Relaxed structures from a DFT study of one NH3 molecule in hydrogenated amorphous silicon carbide (SiC:H) with 42% H (modelled as Si40C44H60)

They can include metastable forms, forms that only their symmetry keeps from distorting, and reference structures, such as a clean host or a free molecule. Many lattices were held, and may come from another functional. Learned potentials proposed many of the starting structures, and made any amorphous part.

A cell of the film with one added NH3 (44 C, 63 H, 1 N and 40 Si atoms), relaxed in r2SCAN+rVV10:
148
Lattice="11.4474 0.0899 0.2457 0.0923 10.924 -0.1013 0.2457 -0.1011 11.2469" pbc="T T T"
C 1.931 2.474 0.134
Si 3.081 0.985 0.247
H 6.304 9.384 0.382
C 2.193 10.384 0.445
H 2.91 9.556 0.464
H 2.709 5.956 0.74
C 3.415 5.125 0.795
H 5.409 0.602 0.974
H 7.38 2.742 1.041
C 9.499 5.045 1
C 8.655 8.08 0.977
Si 10.511 8.666 1.004
C 10.611 2.056 1.051
Si 5.164 5.804 1.058
H 10.503 5.452 1.184
H 4.816 7.189 1.375
H 11.334 7.497 1.431
Si 9.576 0.552 1.541
C 4.511 0.988 1.473
Si 0.775 2.512 1.671
H 5.626 3.622 1.847
H 3.209 4.639 1.759
H 4.751 1.965 1.896
H 9.062 4.846 1.992
Si 1.259 10.397 2.05
H 7.159 10.009 2.158
C 10.844 10.122 2.169
H 4.303 0.307 2.307
H 0.729 3.863 2.293
H 7.284 1.083 2.4
C 5.751 4.577 2.377
H 2.14 8.114 2.371
H 6.827 4.659 2.575
H 5.516 8.161 2.607
Si 7.776 8.767 2.656
C 8.288 1.146 2.832
H 6.509 6.741 2.77
C 1.35 1.194 2.877
H 8.521 2.212 2.938
H 3.269 9.342 2.927
C 2.212 9.044 2.954
H 2.408 1.389 3.105
C 6.326 7.727 3.197
H 8.666 6.196 3.622
H 10.811 7.918 3.553
H 3.453 5.095 3.72
H 0.828 1.289 3.833
Si 10.524 9.333 3.868
H 4.488 2 3.957
Si 4.8 4.507 3.979
H 1.976 8.804 3.987
H 7.93 3.534 4.051
H 10.648 4.394 4.125
H 0.855 6.874 4.1
C 8.717 9.398 4.199
Si 8.313 0.425 4.581
H 10.593 1.495 4.596
H 5.082 9.916 4.63
C 4.62 2.771 4.722
C 8.783 6.279 4.712
Si 5.6 7.373 4.896
H 4.185 7.845 4.968
C 7.75 3.516 5.131
C 0.456 6.537 5.057
Si 10.482 5.453 5.173
H 0.974 9.974 5.198
C 5.635 5.567 5.258
C 9.865 1.367 5.402
H 2.028 2.142 5.416
Si 8.461 7.976 5.467
Si 7.449 5.28 5.582
H 1.233 5.963 5.565
C 11.397 9.684 5.556
Si 6.21 2.516 5.66
H 2.73 5.147 5.714
C 6.779 0.724 5.776
Si 5.883 10.004 5.889
Si 3.24 2.724 6.051
Si 9.248 3.017 6.132
C 6.697 8.233 6.137
H 8.224 9.961 6.293
C 3.103 4.516 6.522
Si 11.382 8.017 6.471
Si 10.338 0.028 6.648
C 10.295 4.563 6.825
Si 4.864 4.983 6.885
C 9.603 7.744 6.981
C 8.77 10.4 7.114
H 0.878 2.754 7.312
C 5.795 3.373 7.331
H 4.325 8.905 7.336
H 2.487 4.667 7.408
C 4.85 9.862 7.428
Si 7.577 0.917 7.483
C 7.651 5.672 7.456
H 1.675 6.864 7.542
H 4.093 10.626 7.56
C 8.509 2.527 7.695
C 3.444 1.886 7.771
Si 9.394 6.046 7.788
Si 6.618 7.264 7.832
C 0.966 7.669 7.772
H 2.921 0.933 7.86
H 4.075 7.038 7.91
H 1.578 8.556 7.986
Si 11.485 3.913 8.144
C 4.96 6.418 8.093
Si 7.34 3.953 8.156
Si 8.911 8.975 8.218
H 0.433 0.63 8.267
H 0.885 4.949 8.341
C 10.844 0.398 8.405
H 2.802 2.571 8.354
Si 5.128 2.189 8.631
Si 9.715 1.837 8.905
C 6.492 0.804 9.012
Si 5.934 9.96 8.963
H 2.107 10.114 8.981
H 4.882 6.066 9.127
C 7.3 8.598 9.124
H 2.745 4.404 9.554
C 9.897 6.321 9.642
Si 11.553 7.374 9.66
Si 10.225 10.08 9.668
C 10.866 3.037 9.761
H 3.019 6.771 9.788
H 3.541 8.325 9.75
H 10.393 5.365 9.887
H 3.884 0.714 10.132
H 5.06 9.73 10.134
H 0.988 6.379 10.204
Si 1.322 10.254 10.241
Si 7.989 1.165 10.262
C 5.058 3.102 10.28
H 6.56 6.391 10.267
Si 6.8 3.964 10.379
N 3.39 7.524 10.363
Si 0.57 1.719 10.519
C 11.445 9.017 10.565
Si 3.343 3.757 10.756
H 5.255 2.305 11.008
H 2.63 7.774 10.993
Si 7.886 9.075 11.017
C 8.967 10.672 11.04
C 6.89 5.718 11.071
C 7.977 2.768 11.254
Si 8.761 6.273 11.336
Si 9.83 3.279 11.4

A cell of the film with one added NH3 (44 C, 63 H, 1 N and 40 Si atoms), relaxed in r2SCAN+rVV10:
148
Lattice="11.4474 0.0899 0.2457 0.0923 10.924 -0.1013 0.2457 -0.1011 11.2469" pbc="T T T"
H 2.914 6.183 0.014
C 1.945 2.398 0.175
Si 9.575 3.327 0.176
Si 3.082 0.887 0.279
H 6.28 9.343 0.405
H 2.821 9.401 0.406
C 2.171 10.288 0.436
C 3.381 5.336 0.535
H 5.401 0.509 1.032
C 9.501 4.994 1.016
Si 5.153 5.815 1.013
C 8.628 8.029 0.999
Si 10.484 8.614 1.013
C 10.593 1.983 1.051
H 7.369 2.697 1.079
H 10.507 5.395 1.201
H 4.86 7.234 1.281
H 11.306 7.445 1.436
C 4.495 0.883 1.525
H 2.899 5.315 1.526
Si 9.547 0.493 1.555
Si 0.747 2.424 1.659
H 5.385 3.613 1.835
H 4.727 1.855 1.964
H 9.062 4.811 2.01
Si 1.233 10.313 2.041
H 0.656 3.809 2.187
H 7.109 9.95 2.176
C 10.813 10.068 2.179
H 4.282 0.19 2.348
H 7.261 1.045 2.408
C 5.592 4.557 2.364
H 2.103 8.044 2.395
H 6.678 4.556 2.528
H 5.454 8.102 2.649
Si 7.727 8.711 2.685
H 6.452 6.68 2.815
C 1.318 1.118 2.884
C 8.262 1.103 2.851
H 3.238 9.271 2.94
H 8.501 2.169 2.955
C 2.181 8.978 2.969
H 2.365 1.314 3.151
C 6.269 7.671 3.233
H 10.714 7.876 3.554
H 8.631 6.167 3.673
H 0.764 1.114 3.828
H 3.351 5.038 3.768
H 1.384 4.187 3.927
Si 10.461 9.293 3.877
H 4.465 1.947 4.007
H 10.149 4.413 3.967
Si 4.721 4.477 4.019
H 1.939 8.755 4.006
H 7.875 3.491 4.087
H 0.728 6.906 4.061
C 8.656 9.366 4.225
H 0.484 2.93 4.468
Si 8.258 0.385 4.604
H 10.52 1.441 4.594
N 0.757 3.887 4.675
H 5.031 9.882 4.667
C 4.592 2.732 4.759
C 8.736 6.257 4.764
Si 5.55 7.334 4.941
C 0.384 6.54 5.028
H 4.134 7.81 5
Si 10.536 5.287 5.133
C 7.693 3.484 5.166
H 0.921 9.929 5.202
C 5.568 5.524 5.309
C 9.812 1.336 5.423
H 1.307 3.859 5.528
H 1.246 6.065 5.502
Si 8.406 7.933 5.496
H 2.124 1.888 5.554
Si 7.413 5.258 5.608
C 11.338 9.655 5.556
Si 6.179 2.485 5.706
C 6.729 0.689 5.811
H 2.718 5.106 5.84
Si 5.83 9.967 5.928
Si 3.281 2.614 6.143
Si 9.191 2.986 6.156
C 6.641 8.199 6.179
H 8.179 9.922 6.318
Si 11.311 7.986 6.462
C 3.078 4.419 6.608
Si 10.383 10.913 6.56
C 10.241 4.52 6.851
Si 4.833 4.935 6.958
C 9.551 7.714 7.007
C 8.727 10.361 7.137
H 0.847 2.73 7.324
C 5.764 3.326 7.392
H 4.297 8.851 7.381
Si 7.535 0.871 7.518
H 2.482 4.564 7.511
C 7.602 5.637 7.496
H 1.63 6.826 7.509
C 4.806 9.816 7.467
H 4.035 10.562 7.613
C 8.473 2.48 7.726
C 0.93 7.639 7.742
Si 9.361 6.008 7.788
C 3.46 1.815 7.866
Si 6.568 7.225 7.876
H 1.556 8.521 7.937
H 2.924 0.871 7.961
H 3.999 6.991 8.046
Si 7.316 3.914 8.193
Si 11.434 3.875 8.173
C 4.9 6.379 8.183
Si 8.868 8.935 8.241
H 0.402 0.579 8.272
C 10.811 0.35 8.418
H 2.814 2.521 8.417
H 0.845 4.909 8.354
Si 5.128 2.135 8.709
Si 9.688 1.788 8.928
Si 5.888 9.901 9.003
H 2.086 10.046 8.978
C 6.467 0.745 9.065
H 4.845 5.995 9.211
C 7.265 8.553 9.156
H 2.719 4.195 9.509
C 9.908 6.276 9.652
Si 11.564 7.343 9.652
Si 10.191 10.033 9.683
C 10.849 2.983 9.781
H 10.398 5.318 9.898
H 3.907 0.642 10.174
H 1.086 6.408 10.169
H 4.998 9.619 10.156
Si 1.301 10.196 10.234
Si 7.97 1.112 10.297
H 6.607 6.324 10.26
C 5.061 3.05 10.358
Si 6.8 3.908 10.42
Si 0.564 1.66 10.521
C 11.415 8.975 10.569
Si 3.33 3.704 10.771
Si 7.859 9.024 11.039
H 5.256 2.255 11.089
C 6.91 5.667 11.088
C 8.94 10.619 11.066
C 7.97 2.715 11.292
Si 8.774 6.227 11.351

A cell of the film with one added NH3 (44 C, 63 H, 1 N and 40 Si atoms), relaxed in r2SCAN+rVV10:
148
Lattice="11.4474 0.0899 0.2457 0.0923 10.924 -0.1013 0.2457 -0.1011 11.2469" pbc="T T T"
Si 3.053 0.99 0.249
C 1.921 2.509 0.182
H 6.25 9.403 0.342
H 2.821 9.501 0.357
C 2.158 10.377 0.403
C 3.374 5.442 0.475
Si 5.145 5.923 0.942
C 8.597 8.111 0.949
H 5.367 0.544 0.971
C 9.468 5.074 1.004
Si 10.459 8.68 0.959
C 10.582 2.075 1.056
H 7.323 2.781 1.056
H 10.473 5.47 1.209
H 4.871 7.351 1.18
H 11.275 7.498 1.352
Si 9.532 0.565 1.527
C 4.486 0.969 1.469
H 2.891 5.43 1.466
Si 0.746 2.504 1.695
H 5.35 3.73 1.785
H 4.768 1.942 1.877
H 9.006 4.886 1.987
Si 1.212 10.355 2.008
H 7.059 10.033 2.119
C 10.792 10.114 2.138
H 2.09 8.076 2.237
H 4.262 0.308 2.315
C 5.582 4.675 2.301
H 7.246 1.094 2.386
H 0.699 3.826 2.379
H 6.671 4.653 2.45
H 5.404 8.171 2.609
Si 7.678 8.794 2.623
C 8.249 1.166 2.82
H 6.407 6.756 2.78
H 3.235 9.276 2.822
C 1.3 1.143 2.869
H 8.478 2.234 2.917
C 2.179 8.977 2.862
H 2.339 1.352 3.161
C 6.231 7.753 3.185
H 10.632 7.86 3.426
H 8.585 6.219 3.615
H 3.35 5.158 3.729
H 0.689 1.23 3.77
Si 10.402 9.277 3.798
H 1.968 8.684 3.887
H 4.407 2.094 3.953
H 7.888 3.582 4.042
Si 4.721 4.604 3.961
H 0.748 6.874 4.039
H 10.521 4.375 4.118
C 8.615 9.418 4.16
H 10.513 1.595 4.529
Si 8.281 0.454 4.573
H 5.055 9.956 4.609
C 4.598 2.869 4.702
C 8.716 6.311 4.702
Si 5.544 7.431 4.904
C 0.385 6.511 5
H 4.126 7.896 4.99
H 0.876 9.689 4.96
C 7.712 3.559 5.123
Si 10.399 5.456 5.151
H 1.513 0.613 5.345
H 2.003 2.56 5.278
C 5.583 5.627 5.262
C 9.837 1.395 5.368
C 11.279 9.575 5.439
H 1.171 5.925 5.476
Si 8.394 8.01 5.454
Si 7.397 5.319 5.583
Si 6.176 2.571 5.65
C 6.736 0.772 5.763
H 2.725 5.343 5.806
Si 5.848 10.057 5.875
Si 3.234 2.913 6.026
Si 9.211 3.036 6.119
C 6.645 8.281 6.139
H 8.281 10.032 6.21
N 1.076 0.553 6.264
Si 11.296 7.986 6.412
Si 10.487 0.087 6.598
C 3.095 4.668 6.578
H 1.255 1.434 6.742
H 1.639 10.737 6.686
C 10.245 4.592 6.821
Si 4.851 5.079 6.923
C 9.537 7.759 6.968
C 8.812 10.463 7.049
C 5.763 3.439 7.323
H 4.272 8.958 7.32
H 0.904 2.902 7.359
C 4.799 9.914 7.401
Si 7.567 0.934 7.458
H 2.483 4.764 7.474
C 7.599 5.713 7.464
H 1.661 6.945 7.49
H 4.049 10.682 7.548
C 3.417 1.987 7.725
C 8.473 2.559 7.684
C 0.918 7.724 7.7
H 2.95 1.011 7.812
Si 9.345 6.081 7.789
Si 6.583 7.328 7.843
H 1.497 8.637 7.897
H 4.022 7.105 8.044
Si 7.313 3.984 8.149
Si 11.427 3.996 8.167
C 4.928 6.498 8.165
Si 8.876 9.041 8.164
H 2.765 2.629 8.341
H 0.331 0.671 8.425
H 0.81 5.047 8.352
C 10.771 0.416 8.452
Si 5.103 2.252 8.61
Si 9.663 1.871 8.908
Si 5.88 10.001 8.94
H 2.058 10.16 8.949
C 6.453 0.842 8.989
C 7.269 8.662 9.094
H 4.883 6.091 9.184
H 2.669 4.268 9.477
C 9.902 6.357 9.636
Si 11.555 7.434 9.617
Si 10.156 10.112 9.66
C 10.828 3.075 9.765
H 10.396 5.403 9.89
H 3.841 0.759 10.121
H 1.084 6.506 10.131
H 4.983 9.72 10.089
H 6.616 6.403 10.19
Si 1.274 10.298 10.215
Si 7.937 1.202 10.263
C 5.029 3.136 10.284
Si 6.781 3.982 10.373
Si 0.549 1.766 10.529
C 11.398 9.063 10.53
Si 3.307 3.797 10.735
H 5.226 2.319 10.99
C 6.903 5.748 11.024
Si 7.835 9.108 10.983
C 8.908 10.703 11.032
H 3.153 6.181 11.189
C 7.937 2.795 11.274
Si 8.754 6.306 11.319
Si 9.794 3.304 11.412

A cell of the film with one added NH3 (44 C, 63 H, 1 N and 40 Si atoms), relaxed in r2SCAN+rVV10:
148
Lattice="11.5108 0.0147 0.3365 0.017 11.3964 0.351 0.337 0.3487 11.2962" pbc="T T T"
C 2.863 0.781 0.284
H 0.658 6.466 0.278
H 7.403 1.225 0.371
Si 1.097 1.456 0.445
H 10.188 3.808 0.453
H 6.611 8.056 0.533
C 4.131 3.742 0.58
H 8.89 6.187 0.613
H 3.191 4.298 0.667
C 8.013 0.477 0.926
C 11.132 0.317 1.011
Si 10.328 8.063 0.973
H 5.33 10.122 1.099
Si 9.587 1.468 1.241
H 6.844 5.32 1.507
C 9.411 6.555 1.508
H 4.53 3.572 1.584
H 10.161 5.786 1.75
Si 1.667 8.911 1.706
C 1.034 2.517 1.999
H 1.769 3.333 2.032
C 5.239 10.488 2.129
H 1.888 5.703 2.209
Si 6.722 0.12 2.282
H 4.694 6.674 2.278
Si 3.565 11.42 2.252
H 6.653 8.379 2.394
C 11.216 8.898 2.444
H 6.198 1.512 2.493
H 11.559 2.993 2.468
H 7.844 4.239 2.462
C 7.195 5.123 2.531
H 9.62 1.977 2.644
Si 2.3 7.043 2.709
H 8.235 8.953 2.759
C 2.751 9.863 2.926
Si 11.014 10.678 2.874
Si 8.283 6.606 2.957
H 3.761 2.256 3.086
H 6.331 4.852 3.132
C 4.168 7.187 3.099
C 7.446 8.274 3.14
Si 4.415 9.101 3.209
C 3.344 1.26 3.276
H 9.634 10.859 3.373
Si 1.492 1.465 3.545
H 11.395 4.956 3.828
C 0.635 11.166 4.023
H 3.831 0.865 4.176
C 1.224 7.725 4.192
Si 10.865 8.087 4.217
H 4.119 4.797 4.309
H 1.881 5.074 4.302
H 6.142 2.162 4.367
C 7.291 10.976 4.355
C 9.384 6.646 4.471
Si 1.799 9.687 4.497
H 8.321 11.296 4.512
H 0.611 3.411 4.637
H 6.651 0.171 4.691
Si 4.516 6.193 4.693
Si 6.915 9.174 4.728
H 8.524 3.712 4.795
C 5.067 9.245 4.948
H 9.998 2.761 5.019
Si 10.452 5.238 4.952
H 9.784 0.43 5.083
C 1.227 2.609 5.057
H 6.422 4.789 5.061
H 2.213 3.081 5.19
Si 1.593 6.208 5.205
N 6.115 2.655 5.26
C 9.482 3.675 5.33
C 6.261 5.823 5.396
H 4.792 8.282 5.41
H 5.131 2.726 5.518
H 4.513 0.334 5.804
Si 7.974 6.582 5.819
C 10.588 9.163 5.783
Si 11.008 11.038 5.768
H 6.554 2.054 5.957
C 3.192 6.605 6.072
C 7.568 8.322 6.293
H 5.947 5.653 6.441
C 11.486 5.923 6.416
C 2.517 9.81 6.398
Si 4.397 10.26 6.357
H 8.272 11.48 6.528
Si 0.596 2.133 6.778
H 3.425 5.868 6.858
Si 9.073 9.154 6.91
Si 11.395 7.786 7
Si 2.324 8.038 7.017
C 11.549 0.347 7.066
Si 9.179 3.777 7.16
C 8.43 5.527 7.394
C 8.479 10.908 7.436
Si 0.27 4.918 7.626
H 5.369 7.173 7.551
H 8.151 2.813 7.655
H 1.726 4.615 7.745
H 7.42 5.227 7.733
Si 6.382 8.233 7.747
H 3.798 0.41 7.92
C 5.5 9.871 7.872
Si 1.536 10.78 7.857
H 6.395 1.058 7.965
C 10.815 3.342 8.016
C 10.004 8.076 8.239
H 4.49 3.05 8.426
Si 6.891 11.043 8.436
Si 9.986 11.399 8.423
C 2.854 0.313 8.474
Si 2.187 2.07 8.577
Si 8.872 6.715 8.782
C 2.726 7.788 8.826
H 4.862 9.84 8.766
H 2.572 6.714 9.013
H 3.792 7.974 9.002
C 3.655 3.106 9.139
H 11.498 5.775 9.149
H 3.377 4.165 9.235
C 7.324 7.65 9.296
Si 10.42 9.429 9.449
C 0.655 10.055 9.412
C 9.944 0.884 9.681
Si 10.694 2.608 9.775
H 6.636 6.932 9.773
C 0.928 2.032 9.926
H 9.351 5.949 9.967
Si 1.696 8.695 10.101
C 7.253 10.657 10.209
H 11.491 6.986 10.493
H 4.806 10.985 10.451
Si 3.361 11.187 10.6
H 5.643 1.947 10.69
Si 7.711 8.896 10.65
H 6.401 11.034 10.776
Si 11.608 11.7 10.776
Si 4.275 2.531 10.853
C 0.509 7.555 10.922
C 9.507 9.398 11.112
Si 8.807 11.221 11.054
H 8.908 3.66 11.222
C 9.946 3.319 11.339
H 5.179 4.737 11.345
C 2.773 9.555 11.314
H 3.704 8.98 11.482

A cell of the film with one added NH3 (44 C, 63 H, 1 N and 40 Si atoms), relaxed in r2SCAN+rVV10:
148
Lattice="11.5108 0.0147 0.3365 0.017 11.3964 0.351 0.337 0.3487 11.2962" pbc="T T T"
C 2.849 0.781 0.291
H 0.661 6.463 0.278
H 7.388 1.217 0.368
Si 1.08 1.453 0.448
H 10.172 3.802 0.45
H 6.615 8.02 0.538
C 4.266 3.666 0.645
H 8.93 6.17 0.614
C 7.996 0.473 0.931
H 3.359 4.219 0.911
C 11.115 0.314 1.018
Si 10.333 8.063 0.973
H 5.331 10.148 1.109
Si 9.57 1.465 1.243
H 6.947 5.349 1.391
C 9.427 6.554 1.514
H 4.804 3.412 1.563
Si 1.662 8.918 1.707
H 10.181 5.798 1.786
C 1.013 2.516 2.002
H 1.745 3.336 2.032
C 5.231 10.507 2.141
H 1.895 5.707 2.203
Si 6.706 0.151 2.3
H 4.686 6.689 2.267
Si 3.552 11.429 2.259
H 6.691 8.46 2.38
C 11.214 8.9 2.445
H 6.194 1.545 2.511
H 11.536 2.988 2.47
H 7.717 4.258 2.525
C 7.145 5.195 2.46
H 9.602 1.975 2.646
Si 2.297 7.049 2.706
H 8.277 8.993 2.79
H 6.184 5.035 2.941
Si 8.273 6.638 2.939
C 2.743 9.868 2.932
Si 11.002 10.677 2.881
H 3.741 2.268 3.077
C 4.165 7.198 3.093
C 7.468 8.321 3.138
Si 4.41 9.111 3.209
C 3.329 1.272 3.279
H 9.622 10.849 3.386
Si 1.478 1.468 3.551
H 11.382 4.952 3.816
C 0.625 11.166 4.029
H 3.826 0.885 4.177
C 1.22 7.72 4.192
Si 10.862 8.085 4.215
H 4.105 4.81 4.265
H 1.871 5.066 4.295
C 7.274 11.012 4.377
C 9.367 6.64 4.462
Si 1.79 9.687 4.5
H 8.308 11.326 4.521
H 6.646 0.232 4.705
H 0.615 3.421 4.651
Si 4.503 6.196 4.683
Si 6.914 9.2 4.733
H 8.534 3.705 4.754
H 6.485 4.84 4.83
Si 10.442 5.237 4.941
C 5.065 9.237 4.948
H 9.995 2.753 5.022
H 9.773 0.423 5.093
C 1.218 2.608 5.067
H 2.21 3.064 5.212
Si 1.586 6.199 5.201
H 5.027 3.201 5.278
C 9.474 3.668 5.323
C 6.271 5.783 5.344
H 4.807 8.266 5.401
H 4.495 0.297 5.789
Si 7.967 6.58 5.812
C 10.584 9.155 5.785
Si 10.999 11.033 5.775
C 3.188 6.593 6.068
N 5.289 2.894 6.215
H 4.99 1.922 6.297
H 6.308 2.871 6.253
H 5.963 5.439 6.344
C 7.561 8.318 6.287
C 11.473 5.916 6.407
C 2.506 9.798 6.403
Si 4.385 10.23 6.363
H 8.25 11.468 6.541
Si 0.585 2.13 6.786
H 3.426 5.846 6.843
Si 9.068 9.144 6.911
Si 11.387 7.776 6.998
Si 2.317 8.024 7.018
C 11.54 0.342 7.072
Si 9.166 3.774 7.155
C 8.415 5.524 7.387
C 8.469 10.891 7.443
H 5.393 7.128 7.514
H 8.126 2.811 7.628
Si 0.256 4.911 7.618
H 1.709 4.605 7.727
H 7.404 5.23 7.73
Si 6.377 8.21 7.742
H 3.793 0.42 7.926
C 5.487 9.844 7.876
Si 1.53 10.781 7.865
H 6.385 1.03 7.983
C 10.794 3.337 8.017
C 9.999 8.065 8.239
Si 6.882 11.021 8.444
Si 9.975 11.388 8.428
C 2.847 0.327 8.477
H 4.36 3.295 8.474
Si 2.168 2.083 8.591
Si 8.866 6.705 8.78
C 2.724 7.779 8.826
H 4.851 9.815 8.772
H 2.57 6.707 9.017
H 3.791 7.965 8.996
H 11.492 5.774 9.139
C 3.557 3.18 9.214
C 7.318 7.634 9.294
H 3.149 4.181 9.419
Si 10.416 9.419 9.45
C 0.65 10.049 9.415
C 9.923 0.871 9.685
Si 10.671 2.597 9.777
H 6.631 6.912 9.768
C 0.901 2.017 9.93
H 9.344 5.931 9.96
Si 1.697 8.691 10.101
C 7.239 10.631 10.219
H 11.493 6.982 10.495
H 4.795 10.985 10.453
H 5.598 1.9 10.581
Si 3.352 11.193 10.604
Si 7.706 8.875 10.654
H 6.382 11.005 10.78
Si 11.59 11.692 10.782
Si 4.266 2.528 10.851
C 0.512 7.551 10.923
C 9.502 9.386 11.113
Si 8.789 11.208 11.063
H 8.888 3.655 11.227
C 9.927 3.314 11.34
C 2.768 9.557 11.315
H 5.243 4.697 11.364
H 3.702 8.987 11.486

A cell of the film with one added NH3 (44 C, 63 H, 1 N and 40 Si atoms), relaxed in r2SCAN+rVV10:
148
Lattice="11.5108 0.0147 0.3365 0.017 11.3964 0.351 0.337 0.3487 11.2962" pbc="T T T"
C 2.841 0.772 0.296
H 0.672 6.463 0.28
H 7.422 1.239 0.363
Si 1.085 1.443 0.459
H 10.353 3.745 0.502
H 2.846 4.263 0.53
H 6.619 8.04 0.528
C 3.846 3.818 0.561
H 8.907 6.188 0.604
C 8.018 0.485 0.927
C 11.133 0.295 1.016
Si 10.343 8.06 0.97
H 5.345 10.141 1.105
Si 9.605 1.449 1.259
H 6.862 5.407 1.435
C 9.423 6.554 1.502
H 4.151 3.737 1.609
Si 1.687 8.905 1.706
H 10.167 5.782 1.755
C 1.01 2.5 2.018
H 1.724 3.332 2.054
C 5.247 10.504 2.135
H 1.912 5.698 2.224
Si 6.719 0.156 2.29
H 4.713 6.684 2.28
Si 3.566 11.423 2.259
H 7.77 4.275 2.428
H 6.704 8.45 2.377
C 11.236 8.885 2.442
H 6.201 1.549 2.495
H 11.526 2.952 2.497
C 7.156 5.186 2.472
H 9.628 1.938 2.67
Si 2.322 7.04 2.714
H 8.289 8.984 2.788
Si 8.286 6.633 2.941
C 2.762 9.86 2.93
Si 11.024 10.661 2.88
H 6.248 4.953 3.022
H 3.765 2.256 3.092
C 4.191 7.191 3.108
C 7.478 8.315 3.138
Si 4.43 9.109 3.212
C 3.345 1.261 3.282
H 9.642 10.829 3.381
Si 1.495 1.456 3.556
H 11.419 4.969 3.814
C 0.644 11.155 4.028
H 3.839 0.871 4.18
C 1.241 7.718 4.195
Si 10.882 8.08 4.212
H 4.121 4.79 4.3
H 1.897 5.062 4.312
C 7.294 11.015 4.366
C 9.388 6.637 4.458
Si 1.812 9.682 4.501
H 8.33 11.326 4.505
H 6.671 0.235 4.697
H 0.64 3.416 4.651
H 8.572 3.702 4.746
Si 4.523 6.181 4.695
Si 6.929 9.204 4.729
H 6.471 4.775 4.943
Si 10.473 5.241 4.937
H 10.035 2.756 5.017
C 5.081 9.256 4.95
H 9.792 0.422 5.084
C 1.238 2.601 5.07
H 2.233 3.05 5.212
Si 1.609 6.201 5.208
C 9.513 3.671 5.312
C 6.282 5.761 5.383
H 4.813 8.29 5.409
H 4.53 0.344 5.819
Si 7.99 6.574 5.811
C 10.6 9.153 5.777
Si 11.014 11.03 5.77
C 3.21 6.599 6.075
C 7.576 8.315 6.28
H 5.976 5.511 6.413
C 11.497 5.919 6.412
C 2.53 9.809 6.399
Si 4.409 10.267 6.362
H 8.274 11.475 6.535
Si 0.6 2.124 6.787
H 3.441 5.864 6.863
Si 9.084 9.147 6.902
Si 11.412 7.785 6.994
Si 2.341 8.036 7.016
C 11.553 0.338 7.07
Si 9.193 3.778 7.141
C 8.451 5.531 7.382
C 8.487 10.896 7.437
H 5.398 7.15 7.526
H 8.147 2.808 7.584
Si 0.276 4.913 7.623
H 1.73 4.6 7.744
H 7.443 5.245 7.733
Si 6.395 8.223 7.741
H 3.8 0.407 7.927
C 5.509 9.86 7.874
Si 1.542 10.772 7.861
H 6.406 1.051 7.962
C 10.813 3.339 8.022
C 10.026 8.082 8.233
H 4.523 2.898 8.428
Si 6.899 11.035 8.437
Si 9.989 11.395 8.428
C 2.856 0.302 8.478
Si 2.189 2.058 8.583
Si 8.891 6.729 8.764
C 2.737 7.783 8.825
H 4.872 9.825 8.77
H 2.577 6.71 9.011
H 3.805 7.96 9.004
C 3.685 3.059 9.12
H 3.496 4.14 9.15
H 11.51 5.776 9.143
C 7.342 7.648 9.286
H 6.96 3.308 9.434
C 0.662 10.049 9.417
Si 10.428 9.428 9.453
C 9.944 0.884 9.685
H 6.669 6.904 9.746
Si 10.7 2.605 9.789
C 0.931 2.023 9.934
H 7.875 4.571 9.91
H 9.379 5.958 9.948
N 6.936 4.178 9.967
Si 1.711 8.691 10.102
C 7.258 10.649 10.213
H 11.511 6.979 10.491
H 4.815 11.023 10.46
Si 7.719 8.887 10.647
Si 3.364 11.19 10.607
H 6.403 11.02 10.779
Si 11.611 11.693 10.779
H 5.603 2.017 10.868
Si 4.21 2.561 10.888
H 6.805 3.904 10.94
C 0.525 7.55 10.922
C 9.515 9.394 11.116
Si 8.809 11.218 11.061
H 9.017 3.737 11.35
H 4.857 4.865 11.349
C 2.792 9.549 11.313
C 10.027 3.319 11.391
H 3.723 8.972 11.476
